Relaxed surfaces of HoHfGe (P4/nmm)

Miller indices refer to the conventional cell with roughly a = 4.1 Å, c = 7.7 Å. A slab's termination, or an adsorbate's site, needn't be the most stable one. Unless it was free, the lattice is the bulk crystal's, which may come from another functional.

A (001) slab (4 Ge, 4 Hf and 4 Ho atoms), relaxed in LDA:
12
Lattice="4.0572 0 0 0 4.0572 0 0 0 28.3498" pbc="T T F"
Ho 1.014 1.014 7.753
Ge 3.043 3.043 8.313
Hf 3.043 1.014 10.337
Hf 1.014 3.043 10.337
Ge 1.014 1.014 12.363
Ho 3.043 3.043 13.015
Ho 1.014 1.014 15.334
Ge 3.043 3.043 15.986
Hf 3.043 1.014 18.012
Hf 1.014 3.043 18.012
Ge 1.014 1.014 20.037
Ho 3.043 3.043 20.596

A (111) slab (10 Ge, 10 Hf and 10 Ho atoms), relaxed in LDA:
30
Lattice="5.7377 0 0 2.8688 8.1967 0 0 0 27.3571" pbc="T T F"
Ge 5.738 0.371 7.708
Ho 2.869 1.005 8.015
Hf 4.306 6.27 8.312
Hf 7.169 6.27 8.312
Ho 5.738 3.194 8.755
Ge 2.869 3.867 8.841
Ge 5.738 7.581 10.356
Ho 5.738 0.003 10.619
Hf 4.309 5.203 10.997
Hf 7.166 5.203 10.997
Ho 2.869 2.193 11.394
Ge 5.738 2.81 11.608
Ge 2.869 6.568 13.056
Ho 5.738 7.182 13.293
Hf 4.3 4.18 13.679
Hf 7.175 4.18 13.679
Ho 5.738 1.179 14.064
Ge 2.869 1.792 14.301
Ge 5.738 5.551 15.749
Ho 2.869 6.168 15.963
Hf 1.429 3.157 16.36
Hf 4.309 3.157 16.36
Ho 2.869 0.161 16.739
Ge 5.738 0.78 17.002
Ge 2.869 4.494 18.516
Ho 5.738 5.167 18.602
Hf 1.432 2.09 19.045
Hf 4.306 2.09 19.045
Ho 2.869 7.355 19.342
Ge 5.738 7.99 19.649

A (100) slab (8 Ge, 8 Hf and 8 Ho atoms), relaxed in LDA:
24
Lattice="4.0572 0 0 0 7.6782 0 0 0 29.54" pbc="T T F"
Hf 3.043 0.237 7.68
Ho 1.014 5.072 7.726
Ge 1.014 2.071 7.796
Ge 3.043 5.751 9.602
Hf 1.014 0.043 9.725
Ho 3.043 2.753 9.742
Ho 1.014 5.055 11.696
Hf 3.043 0.026 11.758
Ge 1.014 2.055 11.773
Ge 3.043 5.654 13.73
Hf 1.014 0.001 13.758
Ho 3.043 2.687 13.778
Ge 1.014 2.024 15.81
Ho 1.014 4.992 15.762
Hf 3.043 7.677 15.782
Ho 3.043 2.623 17.844
Ge 3.043 5.624 17.767
Hf 1.014 7.652 17.782
Ho 1.014 4.925 19.798
Hf 3.043 7.635 19.815
Ge 1.014 1.927 19.938
Ge 3.043 5.607 21.744
Ho 3.043 2.606 21.814
Hf 1.014 7.441 21.86

A (211) slab (12 Ge, 12 Hf and 12 Ho atoms), relaxed in LDA:
36
Lattice="8.6842 0 0 3.7909 8.2421 0 0 0 25.5915" pbc="T T F"
Ho 5.679 6.93 7.897
Hf 10.953 6.387 8.159
Ge 8.307 5.806 8.445
Ge 2.22 1.454 8.454
Hf 8.284 0.71 8.826
Ho 4.915 0.28 9.155
Ho 3.761 3.746 9.437
Hf 9.17 3.388 9.476
Ge 6.494 2.546 10.026
Ge 4.127 6.567 10.204
Hf 10.084 5.792 10.709
Ho 6.775 5.355 10.913
Ho 1.894 0.619 11.225
Hf 7.276 0.158 11.486
Ge 2.264 3.429 11.876
Ge 8.338 7.658 11.916
Hf 8.244 2.756 12.252
Ho 4.918 2.255 12.547
Ho 3.767 5.733 13.045
Hf 9.124 5.233 13.339
Ge 0.346 0.33 13.675
Ge 6.42 4.56 13.716
Hf 10.092 7.831 14.105
Ho 6.79 7.37 14.366
Ho 1.91 2.633 14.679
Hf 7.284 2.197 14.883
Ge 4.557 1.422 15.388
Ge 10.874 5.442 15.565
Hf 8.198 4.6 16.115
Ho 4.924 4.242 16.154
Ho 3.769 7.708 16.436
Hf 9.084 7.278 16.766
Ge 9.061 2.182 17.146
Ge 6.464 6.534 17.137
Hf 6.415 1.602 17.432
Ho 3.006 1.059 17.695

A (221) slab (32 Ge, 32 Hf and 32 Ho atoms), relaxed in LDA:
96
Lattice="5.7377 0 0 0 31.2443 0 0 0 26.6202" pbc="T T F"
Hf 1.436 30.664 7.818
Hf 4.302 30.664 7.818
Ge 2.869 9.276 8.144
Ge 0 24.888 8.128
Ho 0 9.952 8.336
Ho 2.869 25.539 8.299
Ho 2.869 12.128 8.666
Ho 0 27.824 8.665
Ge 2.869 28.441 8.682
Ge 0 12.822 8.755
Hf 1.425 7.121 9.102
Hf 4.313 7.121 9.102
Hf 1.44 22.72 9.093
Hf 4.298 22.72 9.093
Ge 0 1.204 9.381
Ge 2.869 16.806 9.452
Ho 2.869 1.794 9.581
Ho 0 17.501 9.618
Ho 0 4.174 9.989
Ge 2.869 4.84 9.991
Ho 2.869 19.768 9.996
Ge 0 20.448 9.999
Hf 1.438 14.592 10.333
Hf 4.3 14.592 10.333
Hf 1.434 30.169 10.544
Hf 4.304 30.169 10.544
Ge 0 8.746 10.916
Ge 2.869 24.36 10.888
Ho 2.869 9.398 11.072
Ho 0 25.016 11.052
Ho 0 11.676 11.449
Ge 2.869 12.372 11.499
Ho 2.869 27.291 11.463
Ge 0 27.934 11.566
Hf 1.43 6.517 11.911
Hf 4.308 6.517 11.911
Hf 1.44 22.129 11.909
Hf 4.298 22.129 11.909
Ge 0 16.266 12.18
Ge 2.869 0.668 12.258
Ho 0 1.322 12.366
Ho 2.869 16.95 12.364
Ho 2.869 3.6 12.74
Ho 0 19.225 12.774
Ge 0 4.258 12.876
Ge 2.869 19.883 12.893
Hf 1.433 14.051 13.273
Hf 4.305 14.051 13.273
Hf 1.436 29.654 13.347
Hf 4.302 29.654 13.347
Ge 2.869 8.203 13.744
Ge 0 23.822 13.727
Ho 2.869 24.48 13.846
Ho 0 8.861 13.881
Ho 2.869 11.139 14.255
Ho 0 26.755 14.256
Ge 0 11.794 14.362
Ge 2.869 27.44 14.44
Hf 1.439 5.944 14.709
Hf 4.299 5.944 14.709
Hf 1.429 21.577 14.711
Hf 4.308 21.577 14.711
Ge 0 0.089 15.121
Ge 2.869 15.771 15.054
Ho 2.869 0.785 15.171
Ho 0 16.415 15.157
Ho 0 3.063 15.549
Ho 2.869 18.69 15.568
Ge 2.869 3.715 15.704
Ge 0 19.346 15.732
Hf 1.435 13.536 16.076
Hf 4.303 13.536 16.076
Hf 1.431 29.114 16.287
Hf 4.307 29.114 16.287
Ge 0 7.621 16.629
Ho 2.869 8.287 16.631
Ge 2.869 23.257 16.621
Ho 0 23.938 16.624
Ho 0 10.668 17.039
Ho 2.869 26.204 17.002
Ge 2.869 11.257 17.24
Ge 0 26.899 17.169
Hf 1.444 5.34 17.519
Hf 4.294 5.34 17.519
Hf 1.429 20.986 17.528
Hf 4.309 20.986 17.528
Ge 0 15.264 17.938
Ge 2.869 30.883 17.865
Ho 0 0.333 17.954
Ho 2.869 15.882 17.955
Ho 2.869 2.509 18.285
Ho 0 18.167 18.321
Ge 0 3.186 18.476
Ge 2.869 18.818 18.492
Hf 1.433 13.041 18.803
Hf 4.305 13.041 18.803

A (221) slab (16 Ge, 16 Hf and 16 Ho atoms), relaxed in LDA with the first 19 atoms held:
48
Lattice="5.7377 0 0 2.8688 15.6221 0 0 0 26.2477" pbc="T T F"
Ho 2.869 9.378 10.98
Ho 5.738 11.685 11.411
Ge 2.869 12.311 11.528
Hf 1.434 6.494 11.9
Hf 4.303 6.494 11.9
Ge 2.869 0.677 12.273
Ho 5.738 1.303 12.39
Ho 2.869 3.61 12.821
Ge 5.738 4.237 12.938
Hf 4.303 14.042 13.31
Hf 7.172 14.042 13.31
Ge 2.869 8.224 13.683
Ho 5.738 8.851 13.8
Ho 2.869 11.158 14.231
Ge 5.738 11.784 14.348
Hf 1.434 5.967 14.72
Hf 4.303 5.967 14.72
Ge 5.738 0.15 15.093
Ho 2.869 0.777 15.21
Hf 4.303 15.055 7.804
Hf 7.172 15.055 7.804
Ge 2.869 9.241 8.079
Ho 5.738 9.903 8.271
Ho 2.869 12.2 8.629
Ge 5.738 12.823 8.642
Hf 1.43 7.074 9.073
Hf 4.308 7.074 9.073
Ge 5.738 1.21 9.379
Ho 2.869 1.797 9.596
Ho 5.738 4.149 10.028
Ge 2.869 4.808 10.015
Hf 4.304 14.554 10.524
Hf 7.172 14.554 10.524
Ge 5.738 8.724 10.858
Ho 5.738 3.079 15.591
Ge 2.869 3.738 15.745
Hf 4.301 13.501 16.244
Hf 7.174 13.501 16.244
Ge 5.738 7.649 16.617
Ho 2.869 8.327 16.599
Ho 5.738 10.601 16.951
Ge 2.869 11.288 17.132
Hf 1.442 5.371 17.541
Hf 4.296 5.371 17.541
Ho 5.738 0.336 17.939
Ge 5.738 15.251 17.868
Ho 2.869 2.52 18.312
Ge 5.738 3.203 18.502

A (113) slab (12 Ge, 12 Hf and 12 Ho atoms), relaxed in LDA:
36
Lattice="5.7377 0 0 2.8688 11.5338 0 0 0 26.9578" pbc="T T F"
Ho 5.738 0.255 7.869
Ge 2.869 0.712 8.218
Hf 1.423 3.035 8.795
Hf 4.314 3.035 8.794
Ge 2.869 5.367 9.235
Ho 5.738 9.635 9.632
Ho 5.738 5.73 9.797
Ge 2.869 10.032 10.09
Hf 1.429 0.853 10.692
Hf 4.309 0.854 10.692
Ge 5.738 3.25 11.201
Ho 2.869 7.39 11.346
Ho 2.869 3.685 11.683
Ge 5.738 7.82 11.917
Hf 4.305 10.226 12.551
Hf 7.171 10.226 12.551
Ge 2.869 1.08 13.139
Ho 5.738 5.243 13.357
Ho 5.738 1.529 13.6
Ge 2.869 5.692 13.818
Hf 4.302 8.079 14.407
Hf 7.174 8.079 14.406
Ge 2.869 10.485 15.041
Ho 2.869 3.086 15.275
Ho 5.738 10.915 15.612
Ge 5.738 3.522 15.757
Hf 4.309 5.918 16.266
Hf 7.167 5.918 16.266
Ge 5.738 8.273 16.868
Ho 5.738 1.042 17.161
Ho 2.869 8.671 17.326
Ge 2.869 1.405 17.723
Hf 1.424 3.736 18.163
Hf 4.314 3.736 18.163
Ge 2.869 6.06 18.74
Ho 5.738 6.517 19.089

A (311) slab (18 Ge, 18 Hf and 18 Ho atoms), relaxed in LDA:
54
Lattice="8.6842 0 0 -2.9979 11.5009 0 0 0 27.1157" pbc="T T F"
Ho -1.113 9.84 7.897
Hf 4.177 9.297 8.077
Ge 1.542 8.618 8.304
Ge 2.225 1.009 8.845
Ho 5.664 6.552 9.029
Hf 8.291 0.224 9.117
Hf 2.159 6.06 9.11
Ho 1.92 11.252 9.372
Ge -0.4 5.305 9.542
Ge 6.022 9.178 10.136
Hf 0.479 2.783 10.173
Ho 3.747 3.098 10.196
Hf 3.313 8.339 10.511
Ge 6.49 1.864 10.609
Ho -0.032 7.904 10.674
Ge 4.113 5.766 11.282
Ho -1.094 11.299 11.475
Hf 1.4 5.005 11.676
Hf 4.284 10.807 11.665
Ho 6.768 4.509 11.88
Ge 1.541 10.023 11.982
Ge 2.236 2.471 12.55
Ho 5.666 7.906 12.765
Hf 8.233 1.722 12.853
Hf 2.351 7.399 12.965
Ho 4.923 1.177 13.111
Ge -0.368 6.598 13.272
Ge -2.63 10.628 13.844
Ho 3.762 4.548 14.005
Hf 3.335 9.827 14.151
Hf 0.451 4.003 14.263
Ho 0.021 9.319 14.35
Ge 6.448 3.254 14.565
Ge 4.145 7.202 15.133
Ho 1.916 1.216 15.236
Hf 7.284 0.72 15.44
Hf 1.403 6.419 15.451
Ho 6.781 5.927 15.641
Ge 1.573 11.46 15.834
Ho 5.718 9.322 16.441
Ge 2.194 3.861 16.507
Hf 2.373 8.887 16.605
Ho 4.938 2.627 16.92
Hf -0.479 2.942 16.942
Ge -0.336 8.048 16.979
Ge 0.4 0.42 17.574
Ho 3.767 5.974 17.744
Hf 0.393 5.501 17.999
Hf 3.528 11.166 18.006
Ho 0.023 10.673 18.087
Ge 6.46 4.716 18.271
Ge 4.144 8.608 18.812
Hf 1.509 7.929 19.039
Ho -1.885 7.386 19.219

A (110) slab (10 Ge, 10 Hf and 10 Ho atoms), relaxed in LDA with the first 12 atoms held:
30
Lattice="5.7377 0 0 0 7.6782 0 0 0 28.2498" pbc="T T F"
Hf 1.434 0 11.973
Hf 4.303 0 11.973
Ge 2.869 2.028 13.408
Ho 0 2.666 13.408
Ho 2.869 5.012 13.408
Ge 0 5.65 13.408
Hf 1.434 0 14.842
Hf 4.303 0 14.842
Ge 0 2.028 16.277
Ho 2.869 2.666 16.277
Ho 0 5.012 16.277
Ge 2.869 5.65 16.277
Ge 2.869 2.024 7.726
Ge 0 5.654 7.726
Ho 0 2.744 7.767
Ho 2.869 4.934 7.767
Hf 1.434 0 8.969
Hf 4.303 0 8.969
Ge 0 1.973 10.504
Ge 2.869 5.705 10.504
Ho 2.869 2.673 10.574
Ho 0 5.005 10.574
Hf 1.434 0 17.659
Hf 4.303 0 17.659
Ho 0 2.642 19.104
Ho 2.869 5.036 19.104
Ge 2.869 2.034 19.203
Ge 0 5.644 19.203
Hf 1.434 0 20.427
Hf 4.303 0 20.427

A (112) slab (10 Ge, 10 Hf and 10 Ho atoms), relaxed in LDA:
30
Lattice="5.7377 0 0 0 9.5852 0 0 0 25.4257" pbc="T T F"
Ho 0 1.591 7.778
Ge 2.869 2.14 8.063
Hf 1.424 4.518 8.189
Hf 4.314 4.518 8.189
Ge 2.869 6.887 8.181
Ho 0 7.372 8.654
Ho 2.869 9.311 9.827
Ge 0 0.254 10.324
Hf 1.426 2.728 10.449
Hf 4.311 2.728 10.449
Ge 0 5.195 10.51
Ho 2.869 5.73 10.9
Ho 0 7.603 12.237
Ge 2.869 8.133 12.611
Hf 1.434 0.999 12.713
Hf 4.303 0.999 12.713
Ge 2.869 3.45 12.814
Ho 0 3.979 13.189
Ho 2.869 5.852 14.525
Ge 0 6.388 14.916
Hf 1.426 8.855 14.977
Hf 4.311 8.855 14.977
Ge 0 1.744 15.101
Ho 2.869 2.272 15.598
Ho 0 4.211 16.772
Ge 2.869 4.696 17.245
Hf 1.424 7.065 17.236
Hf 4.314 7.065 17.236
Ge 2.869 9.443 17.362
Ho 0 0.406 17.648

A (103) slab (10 Ge, 10 Hf and 10 Ho atoms), relaxed in LDA:
30
Lattice="4.0572 0 0 0 14.391 0 0 0 28.512" pbc="T T F"
Ge 1.014 2.305 7.975
Ho 3.043 0.253 8.39
Hf 3.043 3.258 9.4
Ge 1.014 13.158 9.922
Ho 3.043 11.138 10.47
Hf 1.014 1.523 10.623
Ho 1.014 4.614 11.627
Hf 3.043 14.18 11.678
Ge 1.014 9.731 12.009
Ge 3.043 2.645 12.193
Ho 3.043 7.656 12.447
Hf 1.014 12.491 12.71
Hf 3.043 10.78 13.746
Ho 1.014 1.214 13.869
Ge 1.014 6.279 14.062
Ge 3.043 13.539 14.45
Ho 3.043 4.213 14.643
Hf 1.014 9.039 14.766
Hf 3.043 7.327 15.802
Ho 1.014 12.162 16.065
Ge 1.014 2.782 16.319
Ge 3.043 10.087 16.503
Hf 1.014 5.638 16.834
Ho 3.043 0.813 16.885
Hf 3.043 3.904 17.889
Ho 1.014 8.68 18.042
Ge 3.043 6.66 18.59
Hf 1.014 2.169 19.112
Ho 1.014 5.174 20.122
Ge 3.043 3.123 20.537

A (201) slab (12 Ge, 12 Hf and 12 Ho atoms), relaxed in LDA:
36
Lattice="4.0572 0 0 0 15.8834 0 0 0 26.5083" pbc="T T F"
Ho 3.043 4.179 7.843
Ge 1.014 13.035 7.874
Hf 3.043 14.63 8.345
Hf 1.014 6.823 8.426
Ge 3.043 8.534 8.981
Ho 1.014 1.304 9.076
Ho 3.043 11.536 9.455
Ge 1.014 4.236 9.818
Hf 3.043 6.112 10.37
Hf 1.014 14.162 10.386
Ge 3.043 0.188 10.825
Ho 1.014 8.752 11.029
Ho 3.043 3.04 11.586
Ge 1.014 11.642 11.652
Hf 1.014 5.618 12.311
Hf 3.043 13.588 12.304
Ge 3.043 7.579 12.823
Ho 1.014 0.238 13.022
Ho 3.043 10.463 13.486
Ge 1.014 3.123 13.685
Hf 3.043 5.083 14.197
Hf 1.014 12.997 14.205
Ho 1.014 7.662 14.922
Ge 3.043 14.943 14.856
Ho 3.043 1.95 15.479
Ge 1.014 10.514 15.684
Hf 1.014 4.59 16.138
Hf 3.043 12.423 16.122
Ge 3.043 6.466 16.69
Ho 1.014 15.049 17.053
Ho 3.043 9.398 17.432
Ge 1.014 2.168 17.527
Hf 3.043 3.879 18.082
Hf 1.014 11.955 18.163
Ge 3.043 13.55 18.634
Ho 1.014 6.523 18.665
